Relaxed crystal structures

Eu2OI2 (Ibam), relaxed in r2SCAN:
{"group": "Ibam", "cell": {"a": 7.505, "b": 12.808, "c": 6.404}, "sites": [["Eu", "8j", 0.1733, 0.0896, 0], ["O", "4a", 0, 0, 0.25], ["I", "8j", 0.1497, 0.3509, 0]]}

Cs2PbBi2 (Ibam), relaxed in r2SCAN:
{"group": "Ibam", "cell": {"a": 8.32, "b": 15.971, "c": 7.848}, "sites": [["Bi", "8j", 0.179, 0.1095, 0], ["Pb", "4a", 0, 0, 0.25], ["Cs", "8j", 0.1753, 0.3627, 0]]}

Rb2HfBi2 (Ibam), relaxed in r2SCAN:
{"group": "Ibam", "cell": {"a": 8.122, "b": 15.272, "c": 7.278}, "sites": [["Bi", "8j", 0.1911, 0.1043, 0], ["Hf", "4a", 0, 0, 0.25], ["Rb", "8j", 0.1584, 0.3508, 0]]}

Ba2AuBi2 (Ibam), relaxed in r2SCAN:
{"group": "Ibam", "cell": {"a": 7.369, "b": 14.654, "c": 7.229}, "sites": [["Bi", "8j", 0.2121, 0.1136, 0], ["Au", "4a", 0, 0, 0.25], ["Ba", "8j", 0.2125, 0.366, 0]]}

K2HfSb2 (Ibam), relaxed in r2SCAN:
{"group": "Ibam", "cell": {"a": 7.792, "b": 14.471, "c": 7.09}, "sites": [["Sb", "8j", 0.1989, 0.1045, 0], ["Hf", "4a", 0, 0, 0.25], ["K", "8j", 0.1576, 0.3502, 0]]}
